Relaxed point defects in B4C (Cm)

Each is one defect in a periodic cell, named by the atoms that it adds and removes. Nearby atoms may have rearranged, and its site needn't be the most stable one. Unless it was free, the lattice is the bulk crystal's, which may come from another functional.

Mn in place of one C atom (B96C23Mn, charge +3, atomic moments summing to 2.1 μB), loosely relaxed in r2SCAN:
120
Lattice="-4.8624 0 8.8413 -8.7532 -5.5942 -0.0008 8.7532 -5.5942 0.0008" pbc="T T T"
B 8.733 -5.592 0.013
B 0.847 -9.753 0.537
B -3.565 -6.964 0.507
B 0.854 -7.046 0.532
B 5.233 -6.948 0.531
B -3.564 -4.224 0.506
B 5.236 -4.236 0.529
B 0.857 -4.135 0.53
B 0.848 -1.43 0.537
B -6.395 -6.497 1.326
B 2.355 -6.492 1.348
B -6.395 -4.693 1.325
B 2.356 -4.694 1.348
B -2.005 -9.304 1.371
B -5.019 -7.506 1.407
B -2.068 -7.519 1.363
B 3.778 -7.458 1.429
B -0.558 -6.503 1.445
B -0.558 -4.671 1.442
B -5.02 -3.674 1.406
B -2.061 -3.663 1.355
B 3.78 -3.721 1.434
B -2.007 -1.883 1.366
B -0.574 -10.282 1.46
B -0.572 -0.9 1.461
B -3.586 -7.065 2.28
B -7.796 -7.004 2.288
B 0.942 -7.028 2.286
B 5.294 -6.945 2.28
B -7.796 -4.178 2.292
B 0.944 -4.152 2.29
B 5.298 -4.239 2.281
B -3.59 -4.116 2.279
Mn -2.275 -5.584 2.545
B -2.596 -8.42 2.818
B -6.827 -5.592 2.793
B 1.821 -5.589 2.802
B -2.597 -2.763 2.818
B -4.406 -8.439 2.927
B -8.691 -5.593 2.934
B 0.048 -5.59 2.935
B -4.406 -2.741 2.925
C 1.066 -8.391 3.106
C 5.429 -5.593 3.109
C 1.069 -2.789 3.108
B -4.224 -5.597 3.297
B -0.28 -8.423 3.582
B 4.087 -5.589 3.597
B -0.277 -2.766 3.582
C -5.667 -5.594 3.967
C -1.628 -8.392 4.087
C 2.744 -5.59 4.096
C -1.627 -2.798 4.084
B -6.811 -8.371 4.415
C -5.096 -8.409 4.4
C -9.457 -5.596 4.395
C -0.724 -5.598 4.424
B 6.315 -5.598 4.412
B -6.811 -2.808 4.413
C -5.097 -2.768 4.398
B -2.482 -5.597 4.539
B -1.572 -9.751 4.948
B -5.856 -6.92 4.888
B -5.856 -4.264 4.883
B -1.566 -1.441 4.947
B -1.582 -7.057 4.97
B 2.797 -6.946 4.959
B 2.799 -4.238 4.957
B -1.583 -4.134 4.97
B -4.444 -9.285 5.778
B -7.352 -7.453 5.834
B -4.436 -7.524 5.772
B -8.82 -6.487 5.762
B -0.065 -6.501 5.78
B -8.817 -4.718 5.757
B -0.064 -4.695 5.777
B -7.355 -3.721 5.833
B -4.43 -3.662 5.777
B -4.455 -1.893 5.775
B -3.008 -10.303 5.862
B 1.364 -7.505 5.864
B -3.032 -6.515 5.894
B -3.033 -4.674 5.889
B 1.366 -3.669 5.866
B -3 -0.893 5.865
B -1.497 -9.76 6.705
B -5.86 -6.951 6.682
B -1.501 -7.023 6.714
B 2.869 -6.961 6.711
B -5.858 -4.228 6.682
B -1.502 -4.164 6.715
B 2.875 -4.222 6.716
B -1.497 -1.433 6.701
B -5.008 -8.389 7.231
B -9.382 -5.598 7.222
B -0.632 -5.594 7.229
B -5.007 -2.789 7.229
B -6.795 -8.369 7.331
B -11.174 -5.598 7.34
B -2.432 -5.593 7.349
B -6.795 -2.809 7.329
C -1.384 -8.393 7.522
C -5.735 -5.59 7.518
C 3.003 -5.59 7.534
C -1.38 -2.802 7.522
B -2.726 -8.407 8.01
B -7.096 -5.59 7.953
B 1.661 -5.592 8.002
B -2.724 -2.781 8.009
C -4.064 -8.392 8.517
C -8.428 -5.593 8.509
C 0.32 -5.592 8.509
C -4.062 -2.788 8.515
C -7.539 -8.375 8.815
B -0.512 -8.37 8.83
C -11.907 -5.593 8.816
B -4.879 -5.592 8.836
C -3.167 -5.591 8.825
C -7.532 -2.805 8.817
B -0.515 -2.815 8.832

Mn in place of one C atom (B96C23Mn, charge -1, atomic moments summing to 3.7 μB), loosely relaxed in r2SCAN:
120
Lattice="-4.8624 0 8.8413 -8.7532 -5.5942 -0.0008 8.7532 -5.5942 0.0008" pbc="T T T"
B 0.898 -9.754 0.491
B 0.887 -7.031 0.52
B 5.276 -6.952 0.515
B -3.502 -6.942 0.546
B 0.883 -4.152 0.522
B 5.283 -4.231 0.514
B 0.892 -1.433 0.503
B -3.498 -4.237 0.55
B -1.97 -9.264 1.343
B -6.33 -6.515 1.26
B 2.394 -6.49 1.34
B -6.328 -4.672 1.257
B 2.395 -4.694 1.338
B -1.973 -1.918 1.338
B -0.536 -10.258 1.394
B -4.936 -7.508 1.397
B -2.011 -7.451 1.376
B 3.824 -7.47 1.412
B -0.56 -6.496 1.431
B -0.56 -4.684 1.43
B -4.935 -3.674 1.399
B -2.01 -3.733 1.381
B 3.829 -3.714 1.415
B -0.539 -0.911 1.407
B -7.737 -4.192 2.24
B -7.742 -6.979 2.254
B 0.958 -7.017 2.267
B 5.34 -6.97 2.26
B -3.516 -6.923 2.33
B -3.513 -4.258 2.329
B 0.959 -4.161 2.27
B 5.345 -4.215 2.26
B -6.616 -5.583 2.654
B -2.558 -8.365 2.791
B -8.794 -5.557 2.83
B 1.828 -5.59 2.789
B -2.559 -2.812 2.791
B -4.34 -8.41 2.891
B 0.027 -5.59 2.897
B -4.343 -2.779 2.89
C 1.096 -8.404 3.08
C 5.448 -5.593 3.08
C 1.1 -2.775 3.093
C -3.672 -5.59 3.217
B -0.253 -8.377 3.56
B 4.11 -5.6 3.561
B -0.253 -2.799 3.561
B -5.336 -5.597 3.865
C -1.593 -8.366 4.075
C 2.777 -5.596 4.078
C -1.59 -2.799 4.073
C -9.542 -5.526 4.24
B -6.759 -8.397 4.414
C -5.037 -8.438 4.388
B -2.608 -5.591 4.414
C -0.732 -5.588 4.366
B 6.312 -5.593 4.399
B -6.76 -2.795 4.396
C -5.042 -2.756 4.385
Mn -7.381 -5.704 4.529
B -1.556 -9.739 4.921
B -5.712 -6.986 4.891
B -1.571 -6.993 4.919
B 2.837 -6.947 4.942
B -5.762 -4.21 4.892
B -1.572 -4.181 4.921
B 2.845 -4.249 4.945
B -1.505 -1.42 4.926
B -0.042 -6.49 5.741
B -0.04 -4.699 5.741
B -2.979 -10.295 5.841
B -4.394 -9.322 5.771
B -4.353 -7.53 5.802
B 1.39 -7.493 5.827
B -8.792 -4.715 5.781
B -7.308 -3.723 5.819
B -4.37 -3.67 5.792
B 1.403 -3.71 5.839
B -4.398 -1.88 5.766
B -2.974 -0.903 5.84
B -7.306 -7.513 5.894
B -8.747 -6.564 5.907
B -2.979 -6.508 5.878
B -2.985 -4.676 5.874
B -1.444 -9.758 6.67
B -5.787 -6.989 6.69
B -1.458 -7.009 6.676
B 2.902 -6.969 6.686
B -5.806 -4.213 6.68
B -1.464 -4.176 6.678
B 2.915 -4.232 6.691
B -1.458 -1.436 6.683
B -4.946 -8.42 7.217
B -9.351 -5.599 7.24
B -0.588 -5.592 7.198
B -4.966 -2.781 7.212
B -6.733 -8.393 7.336
B -11.132 -5.596 7.302
B -2.382 -5.594 7.326
B -6.757 -2.81 7.319
C -1.322 -8.385 7.498
C -5.711 -5.6 7.506
C 3.033 -5.6 7.511
C -1.339 -2.81 7.512
B -2.662 -8.392 7.985
B -7.052 -5.59 8.011
B 1.697 -5.595 7.996
B -2.681 -2.802 7.987
C -4 -8.389 8.496
C -8.393 -5.584 8.517
C 0.361 -5.593 8.49
C -4.019 -2.794 8.496
B -9.207 -8.396 8.826
C -7.48 -8.375 8.819
B -13.591 -5.594 8.815
C -11.858 -5.593 8.768
B -4.847 -5.593 8.836
C -3.115 -5.591 8.814
B -9.206 -2.791 8.824
C -7.485 -2.808 8.817

Mn in place of one C atom (B96C23Mn, charge -3), loosely relaxed in r2SCAN:
120
Lattice="-4.8624 0 8.8413 -8.7532 -5.5942 -0.0008 8.7532 -5.5942 0.0008" pbc="T T T"
B -4.357 -8.404 0.012
B -0.018 -5.595 0.033
C 1.719 -5.594 0.012
B -4.359 -2.788 0.012
B 0.94 -9.741 0.44
B 0.948 -1.449 0.43
B -3.485 -6.964 0.545
B 5.265 -6.951 0.544
B -3.484 -4.226 0.545
B 5.268 -4.238 0.544
B 0.864 -7.036 0.558
B 0.86 -4.152 0.556
B -0.506 -10.259 1.312
B -6.31 -6.512 1.269
B -6.315 -4.681 1.271
B -1.964 -1.906 1.346
B -0.499 -0.94 1.304
B -1.964 -9.288 1.35
B -4.917 -7.496 1.42
B -1.983 -7.498 1.366
B 3.809 -7.476 1.444
B 2.353 -6.504 1.394
B 2.352 -4.684 1.391
B -4.92 -3.692 1.422
B -1.985 -3.696 1.371
B 3.811 -3.711 1.449
B -0.577 -6.505 1.461
B -0.579 -4.683 1.459
B 1.054 -1.467 2.148
B 1.04 -9.735 2.162
B 0.883 -7.07 2.345
B -3.425 -6.979 2.288
B 5.335 -6.97 2.288
B -3.424 -4.209 2.288
B 5.338 -4.219 2.288
B 0.877 -4.116 2.347
B -8.563 -5.615 2.559
B -6.871 -5.599 2.691
B -2.533 -8.386 2.827
B 1.787 -5.592 2.822
B -2.533 -2.798 2.829
B -4.35 -8.395 2.907
B 0.003 -5.595 2.934
B -4.351 -2.794 2.906
C 0.963 -8.478 3.129
C -3.31 -5.595 3.112
C 5.432 -5.594 3.095
C 0.96 -2.707 3.129
B -4.651 -5.595 3.587
B 4.108 -5.596 3.607
B -0.359 -9.065 3.792
B -0.366 -2.095 3.786
C -1.664 -8.344 4.132
C -5.999 -5.596 4.065
C 2.761 -5.594 4.107
C -1.661 -2.839 4.133
Mn -9.322 -5.582 4.209
C -5.097 -8.388 4.397
B 1.892 -8.42 4.405
B -2.44 -5.593 4.448
C -0.712 -5.594 4.417
C -5.094 -2.799 4.396
B 1.887 -2.77 4.405
B 6.21 -5.593 4.521
B -5.959 -6.96 4.945
B -1.561 -7.025 4.936
B 2.793 -6.976 4.945
B -5.954 -4.232 4.942
B -1.563 -4.161 4.935
B 2.794 -4.211 4.944
B -1.697 -9.688 4.971
B -1.684 -1.491 4.968
B -4.46 -9.282 5.796
B -4.443 -7.486 5.767
B -8.787 -6.522 5.84
B -0.065 -6.497 5.772
B -8.784 -4.669 5.838
B -0.065 -4.695 5.77
B -4.442 -3.706 5.768
B -4.457 -1.91 5.792
B -3.066 -10.261 5.911
B -7.383 -7.494 5.908
B 1.356 -7.491 5.857
B -3.007 -6.5 5.876
B -3.006 -4.687 5.872
B -7.381 -3.694 5.907
B 1.355 -3.697 5.859
B -3.063 -0.927 5.911
B -1.503 -9.756 6.712
B -5.87 -6.965 6.702
B -1.491 -7.013 6.705
B 2.865 -6.982 6.688
B -5.869 -4.225 6.7
B -1.49 -4.175 6.702
B 2.866 -4.209 6.688
B -1.503 -1.434 6.714
B -5.002 -8.379 7.215
B -0.619 -5.594 7.223
B -5.003 -2.81 7.213
B -6.777 -8.397 7.343
B -11.153 -5.596 7.316
B -9.371 -5.594 7.256
B -6.78 -2.795 7.34
B -2.416 -5.594 7.353
C -1.328 -8.38 7.545
C -5.753 -5.594 7.54
C 3.016 -5.596 7.48
C -1.329 -2.815 7.546
B -2.686 -8.386 7.942
B -2.686 -2.801 7.94
B -7.12 -5.597 7.965
B 1.685 -5.594 7.986
C -4.019 -8.356 8.466
C 0.352 -5.593 8.509
C -4.02 -2.832 8.461
C -8.425 -5.594 8.555
C -7.496 -8.389 8.832
C -11.83 -5.592 8.76
B 3.928 -5.597 8.761
C -7.496 -2.798 8.832

Mn in place of one C atom (B96C23Mn, charge -2, atomic moments summing to 2.8 μB), loosely relaxed in r2SCAN:
120
Lattice="-4.8624 0 8.8413 -8.7532 -5.5942 -0.0008 8.7532 -5.5942 0.0008" pbc="T T T"
B -0.003 -5.602 0.006
B 0.72 -9.697 0.535
B -3.495 -6.969 0.516
B 0.863 -7.049 0.526
B 5.28 -6.928 0.517
B -3.474 -4.189 0.5
B 0.865 -4.165 0.529
B 5.24 -4.226 0.526
B 0.862 -1.445 0.523
B -6.423 -4.5 1.073
B -2.018 -9.298 1.35
B -6.435 -6.513 1.349
B 2.378 -6.488 1.334
B 2.371 -4.696 1.343
B -4.946 -3.602 1.332
B -1.983 -1.901 1.341
B -0.628 -10.308 1.436
B -4.959 -7.505 1.422
B -2.01 -7.489 1.353
B 3.836 -7.432 1.415
B -0.575 -6.502 1.447
B -0.571 -4.691 1.444
B -1.992 -3.705 1.356
B 3.794 -3.709 1.439
B -0.592 -0.924 1.437
B 0.925 -9.777 2.25
B -3.448 -6.998 2.279
B 0.944 -7.02 2.278
B 5.338 -6.945 2.269
B -3.385 -4.163 2.275
B 0.94 -4.178 2.281
B 5.311 -4.22 2.277
B 0.887 -1.443 2.278
Mn -5.003 -5.434 2.385
B -2.567 -8.399 2.799
B 1.821 -5.597 2.793
B -2.552 -2.772 2.795
B -4.353 -8.405 2.913
B -8.746 -5.59 2.915
B -7.032 -5.647 2.916
B 0.026 -5.601 2.926
B -4.344 -2.775 2.889
C 1.072 -8.4 3.096
B -3.232 -5.579 3.115
C 5.457 -5.585 3.103
C 1.077 -2.814 3.109
B -0.272 -8.396 3.571
B 4.113 -5.593 3.578
B -0.273 -2.797 3.559
C -1.607 -8.391 4.09
C -6.051 -5.606 4.111
C 2.774 -5.593 4.081
C -1.602 -2.796 4.091
B -2.428 -11.183 4.427
B -6.798 -8.39 4.427
C -5.072 -8.388 4.395
C -9.459 -5.587 4.407
C -0.686 -5.6 4.432
B -6.802 -2.812 4.418
C -5.073 -2.802 4.379
B -2.404 -5.602 4.48
B 2.821 -6.963 4.935
B -5.909 -6.928 4.917
B -5.922 -4.279 4.914
B 2.827 -4.228 4.949
B -1.55 -1.435 4.945
B -1.562 -9.745 4.964
B -1.549 -7.039 4.982
B -1.545 -4.16 4.968
B -4.419 -3.712 5.746
B -4.42 -1.906 5.748
B -4.415 -9.286 5.771
B -4.411 -7.487 5.757
B -8.798 -6.494 5.772
B -0.051 -6.514 5.801
B -8.807 -4.69 5.779
B -0.04 -4.701 5.785
B -3 -0.911 5.84
B -3.004 -10.28 5.856
B -7.365 -7.484 5.851
B 1.384 -7.487 5.854
B -2.995 -6.509 5.875
B -2.994 -4.689 5.862
B -7.368 -3.706 5.854
B 1.385 -3.706 5.865
B -1.498 -9.755 6.722
B -1.513 -7.05 6.738
B -5.853 -6.971 6.681
B 2.904 -6.969 6.677
B -5.853 -4.222 6.677
B -1.482 -4.179 6.708
B 2.908 -4.214 6.691
B -1.487 -1.424 6.693
B -4.948 -8.376 7.207
B -9.373 -5.594 7.215
B -0.616 -5.604 7.226
B -4.977 -2.803 7.19
B -6.764 -8.397 7.319
B -11.189 -5.607 7.308
B -2.411 -5.608 7.336
B -6.76 -2.783 7.307
C -5.728 -5.595 7.521
C 3.009 -5.6 7.503
C -1.363 -2.799 7.523
C -1.404 -8.398 7.567
B -7.073 -5.592 7.987
B 1.667 -5.579 7.97
B -2.704 -2.798 8.006
B -2.588 -8.685 8.471
C -4.067 -8.388 8.514
C -8.41 -5.586 8.499
C 0.344 -5.573 8.507
C -4.049 -2.805 8.498
C -7.505 -8.404 8.806
B -0.408 -8.346 8.772
C -11.941 -5.625 8.78
C -3.135 -5.598 8.822
B 3.852 -5.593 8.841
B -0.486 -2.798 8.832
C -7.47 -2.746 8.788

Mn in place of one C atom (B96C23Mn, atomic moments summing to 4.4 μB), loosely relaxed in r2SCAN:
120
Lattice="-4.8624 0 8.8413 -8.7532 -5.5942 -0.0008 8.7532 -5.5942 0.0008" pbc="T T T"
B 8.737 -5.593 0.013
B 0.853 -9.756 0.539
B -3.571 -6.968 0.528
B 0.865 -7.044 0.525
B 5.233 -6.945 0.526
B -3.569 -4.219 0.528
B 5.237 -4.241 0.525
B 0.863 -4.14 0.526
B 0.855 -1.428 0.538
B -6.385 -6.5 1.33
B 2.361 -6.487 1.348
B -6.385 -4.687 1.33
B 2.361 -4.699 1.347
B -2.013 -9.299 1.371
B -5.012 -7.528 1.4
B -2.058 -7.513 1.356
B 3.78 -7.45 1.422
B -0.555 -6.532 1.413
B -0.556 -4.65 1.409
B -5.013 -3.656 1.402
B -2.057 -3.672 1.355
B 3.78 -3.734 1.424
B -2.013 -1.888 1.368
B -0.572 -10.282 1.459
B -0.571 -0.901 1.46
B -7.79 -7 2.291
B -3.635 -7.024 2.311
B 0.947 -7.029 2.283
B 5.293 -6.947 2.275
B -7.792 -4.184 2.293
B -3.634 -4.162 2.31
B 0.945 -4.155 2.284
B 5.294 -4.238 2.274
Mn -2.13 -5.589 2.55
B -2.613 -8.403 2.806
B -6.796 -5.591 2.803
B 1.82 -5.591 2.802
B -2.613 -2.781 2.806
B -4.404 -8.443 2.911
B -8.685 -5.593 2.935
B 0.057 -5.594 2.934
B -4.404 -2.743 2.911
C 1.059 -8.395 3.112
C 5.433 -5.593 3.11
C 1.059 -2.79 3.112
B -4.053 -5.596 3.323
B -0.288 -8.405 3.597
B 4.094 -5.591 3.599
B -0.287 -2.779 3.597
C -5.652 -5.592 3.976
C -1.639 -8.375 4.089
C 2.752 -5.591 4.096
C -1.639 -2.808 4.088
B -6.803 -8.37 4.422
C -5.09 -8.41 4.405
C -9.455 -5.591 4.402
C -0.726 -5.592 4.425
B 6.316 -5.593 4.422
B -6.803 -2.816 4.422
C -5.09 -2.772 4.405
B -2.675 -5.593 4.554
B -5.852 -6.911 4.888
B -5.849 -4.273 4.887
B -1.571 -1.439 4.949
B -1.574 -9.746 4.95
B -1.615 -7.011 4.965
B 2.796 -6.955 4.959
B -1.616 -4.174 4.967
B 2.798 -4.229 4.958
B -4.445 -9.303 5.78
B -4.435 -7.514 5.792
B -7.363 -7.443 5.822
B -8.811 -6.492 5.764
B -0.076 -6.502 5.775
B -8.811 -4.696 5.763
B -0.076 -4.685 5.775
B -7.362 -3.74 5.825
B -4.434 -3.671 5.795
B -4.445 -1.884 5.779
B -3.015 -10.281 5.857
B 1.354 -7.5 5.85
B -3.039 -6.522 5.932
B -3.039 -4.662 5.931
B 1.356 -3.683 5.854
B -3.014 -0.902 5.859
B -1.498 -9.763 6.696
B -5.866 -6.96 6.678
B -1.502 -7.014 6.712
B 2.863 -6.965 6.706
B -5.864 -4.224 6.677
B -1.503 -4.17 6.713
B 2.865 -4.218 6.704
B -1.496 -1.422 6.695
B -5.015 -8.396 7.222
B -9.379 -5.592 7.214
B -0.63 -5.592 7.224
B -5.015 -2.787 7.223
B -6.804 -8.374 7.318
B -11.175 -5.593 7.326
B -6.804 -2.812 7.32
B -2.419 -5.592 7.361
C -1.378 -8.387 7.518
C -5.749 -5.592 7.522
C 3.005 -5.59 7.533
C -1.378 -2.798 7.518
B -2.722 -8.404 7.992
B -7.104 -5.593 7.973
B 1.665 -5.594 7.992
B -2.722 -2.78 7.992
C -4.058 -8.399 8.51
C -8.438 -5.592 8.515
C 0.331 -5.594 8.5
C -4.057 -2.784 8.51
C -7.541 -8.382 8.813
B -0.514 -8.367 8.832
C -11.902 -5.591 8.815
B -4.866 -5.593 8.828
C -3.148 -5.591 8.831
C -7.54 -2.8 8.814
B -0.514 -2.821 8.832

Mn in place of one C atom (B96C23Mn, charge +2, atomic moments summing to 2.9 μB), loosely relaxed in r2SCAN:
120
Lattice="-4.8624 0 8.8413 -8.7532 -5.5942 -0.0008 8.7532 -5.5942 0.0008" pbc="T T T"
B 8.733 -5.594 0.013
B 0.848 -9.756 0.536
B -3.564 -6.964 0.505
B 0.856 -7.047 0.529
B 5.23 -6.949 0.529
B -3.564 -4.224 0.505
B 5.236 -4.235 0.527
B 0.855 -4.136 0.531
B 0.851 -1.43 0.536
B -6.394 -6.496 1.325
B -6.394 -4.692 1.323
B -2.006 -9.304 1.37
B -5.018 -7.51 1.407
B -2.067 -7.52 1.365
B 3.778 -7.461 1.431
B -0.559 -6.504 1.444
B 2.353 -6.492 1.351
B -0.56 -4.675 1.442
B 2.353 -4.695 1.351
B -5.02 -3.675 1.405
B -2.063 -3.665 1.36
B 3.781 -3.724 1.431
B -2.008 -1.881 1.365
B -0.569 -10.283 1.461
B -0.57 -0.9 1.462
B -3.59 -7.068 2.283
B -7.792 -7.005 2.291
B 0.942 -7.031 2.289
B 5.292 -6.942 2.28
B -7.792 -4.179 2.292
B 0.942 -4.154 2.291
B 5.295 -4.242 2.279
B -3.586 -4.114 2.281
Mn -2.265 -5.589 2.536
B -2.595 -8.424 2.822
B -6.821 -5.592 2.792
B 1.821 -5.591 2.806
B -2.595 -2.758 2.82
B -4.408 -8.444 2.93
B -8.69 -5.593 2.941
B 0.046 -5.592 2.934
B -4.406 -2.739 2.931
C 1.068 -8.394 3.11
C 5.43 -5.592 3.113
C 1.068 -2.791 3.11
B -4.213 -5.591 3.316
B -0.273 -8.427 3.598
B 4.093 -5.591 3.62
B -0.273 -2.758 3.598
C -5.664 -5.592 3.968
C -1.626 -8.39 4.088
C 2.746 -5.591 4.098
C -1.625 -2.795 4.087
B -6.805 -8.373 4.422
C -5.09 -8.411 4.41
C -9.454 -5.592 4.405
C -0.723 -5.593 4.425
B 6.317 -5.594 4.424
B -6.805 -2.814 4.422
C -5.089 -2.771 4.41
B -2.483 -5.593 4.543
B -5.858 -6.926 4.896
B -5.855 -4.259 4.894
B -1.571 -9.755 4.954
B -1.582 -7.051 4.971
B 2.797 -6.953 4.961
B 2.798 -4.231 4.96
B -1.582 -4.135 4.975
B -1.568 -1.432 4.954
B -4.441 -9.308 5.781
B -4.432 -7.518 5.781
B -7.365 -7.441 5.824
B -8.81 -6.492 5.767
B -0.062 -6.505 5.784
B -8.81 -4.697 5.765
B -0.064 -4.68 5.783
B -7.364 -3.741 5.827
B -4.43 -3.669 5.783
B -4.439 -1.88 5.779
B -3.014 -10.282 5.858
B 1.361 -7.501 5.854
B -3.04 -6.524 5.887
B -3.039 -4.661 5.887
B 1.361 -3.681 5.856
B -3.013 -0.902 5.861
B -1.499 -9.765 6.697
B -5.859 -6.958 6.678
B -1.504 -7.018 6.712
B 2.869 -6.964 6.706
B -5.858 -4.225 6.678
B -1.506 -4.167 6.713
B 2.869 -4.219 6.705
B -1.497 -1.422 6.697
B -5.009 -8.395 7.22
B -9.382 -5.592 7.213
B -0.637 -5.592 7.224
B -5.006 -2.788 7.221
B -6.797 -8.372 7.315
B -11.176 -5.593 7.327
B -2.437 -5.592 7.339
B -6.794 -2.812 7.317
C -1.386 -8.392 7.521
C -5.744 -5.592 7.519
C 3.001 -5.591 7.535
C -1.382 -2.798 7.52
B -7.107 -5.593 7.937
B -2.732 -8.411 7.996
B 1.659 -5.593 7.99
B -2.727 -2.772 7.997
C -4.066 -8.394 8.516
C -8.432 -5.594 8.51
C 0.321 -5.593 8.505
C -4.062 -2.789 8.515
C -7.535 -8.377 8.811
B -0.515 -8.369 8.829
C -11.907 -5.593 8.81
B -4.882 -5.593 8.833
C -3.167 -5.591 8.824
C -7.532 -2.805 8.812
B -0.517 -2.816 8.829

Mn in place of one C atom (B96C23Mn, charge +4, atomic moments summing to 2.9 μB), loosely relaxed in r2SCAN:
120
Lattice="-4.8624 0 8.8413 -8.7532 -5.5942 -0.0008 8.7532 -5.5942 0.0008" pbc="T T T"
B -4.36 -8.396 0.024
B 4.392 -8.369 0.009
B -0.019 -5.57 0.008
B 0.871 -1.411 0.447
B 0.887 -9.706 0.476
B -3.489 -6.953 0.538
B 0.847 -6.999 0.536
B 5.244 -6.924 0.526
B -3.495 -4.215 0.54
B 5.257 -4.232 0.54
B 0.869 -4.139 0.521
B -1.993 -9.27 1.347
B -6.326 -6.457 1.295
B -6.348 -4.652 1.3
B 2.403 -4.683 1.339
B -2.005 -1.857 1.331
B -0.566 -10.225 1.353
B -4.932 -7.472 1.433
B -1.989 -7.475 1.365
B 3.805 -7.45 1.439
B 2.374 -6.476 1.353
B -4.934 -3.673 1.439
B -2.01 -3.642 1.371
B -0.573 -0.885 1.35
B -0.584 -6.475 1.474
B -0.571 -4.642 1.499
B 3.818 -3.699 1.454
B 1.026 -1.427 2.144
B 0.971 -9.707 2.218
B -3.419 -9.799 2.292
B 0.952 -7.011 2.279
B -3.424 -6.949 2.287
B 5.313 -6.942 2.283
B -3.43 -4.204 2.292
B 0.967 -4.17 2.288
B -6.888 -5.555 2.747
B -8.672 -5.514 2.659
B -2.554 -8.378 2.802
B 1.843 -5.594 2.81
B -2.583 -2.763 2.803
B -4.357 -8.372 2.911
B -4.371 -2.778 2.918
B 0.038 -5.624 2.971
B -0.453 -3.323 3.029
C 1.05 -2.742 3.039
C 1.052 -8.378 3.097
C -3.285 -5.576 3.107
C 5.54 -5.583 3.112
B -0.282 -8.409 3.614
B -4.631 -5.581 3.578
B 4.174 -5.59 3.56
C -1.541 -2.848 4.033
C -1.634 -8.401 4.11
Mn -8.675 -6.913 4.051
C -5.986 -5.581 4.062
C 2.817 -5.589 4.063
C -5.097 -8.363 4.377
B 1.931 -8.387 4.413
B -2.429 -5.595 4.43
C -0.69 -5.615 4.436
C -5.093 -2.795 4.39
B 1.919 -2.807 4.405
B -2.446 -0.042 4.448
B -5.939 -6.932 4.935
B 2.808 -6.948 4.935
B -5.937 -4.231 4.934
B 2.816 -4.239 4.924
B -1.677 -9.641 5.033
B -1.554 -7.025 4.973
B -1.524 -4.185 4.966
B -1.68 -1.585 5.061
B -4.447 -9.259 5.736
B -4.432 -7.47 5.754
B 1.365 -7.481 5.85
B -0.049 -6.506 5.797
B -0.044 -4.711 5.788
B -7.374 -3.707 5.843
B -4.43 -3.705 5.758
B 1.37 -3.726 5.844
B -4.459 -1.919 5.75
B -3.034 -10.299 5.875
B -7.38 -7.51 5.872
B -3.006 -6.491 5.859
B -8.806 -4.684 5.901
B -3 -4.674 5.854
B -3.043 -0.942 5.897
B -8.859 -6.557 6.012
B -1.507 -9.76 6.743
B -1.493 -7.012 6.72
B 2.879 -6.962 6.681
B -5.868 -6.944 6.694
B -5.864 -4.222 6.688
B -1.484 -4.174 6.714
B 2.892 -4.216 6.672
B -1.559 -1.461 6.805
B -4.99 -8.368 7.199
B -0.615 -5.591 7.238
B -4.999 -2.798 7.205
B -6.785 -8.399 7.34
B -9.415 -5.599 7.305
B -2.415 -5.581 7.34
B -6.788 -2.787 7.325
B -11.185 -5.602 7.351
C -1.345 -8.39 7.543
C -5.745 -5.577 7.533
C 3.007 -5.582 7.483
C -1.36 -2.836 7.579
B -2.697 -8.334 7.997
B -7.085 -5.577 8.018
B 1.666 -5.581 7.976
B -2.708 -2.836 8.023
C -4.045 -8.338 8.486
C -8.422 -5.579 8.542
C 0.339 -5.577 8.515
C -4.059 -2.793 8.495
B -4.871 -11.152 8.778
C -7.501 -8.385 8.824
C -11.898 -5.554 8.798
C -3.15 -5.558 8.829
C -7.497 -2.767 8.818
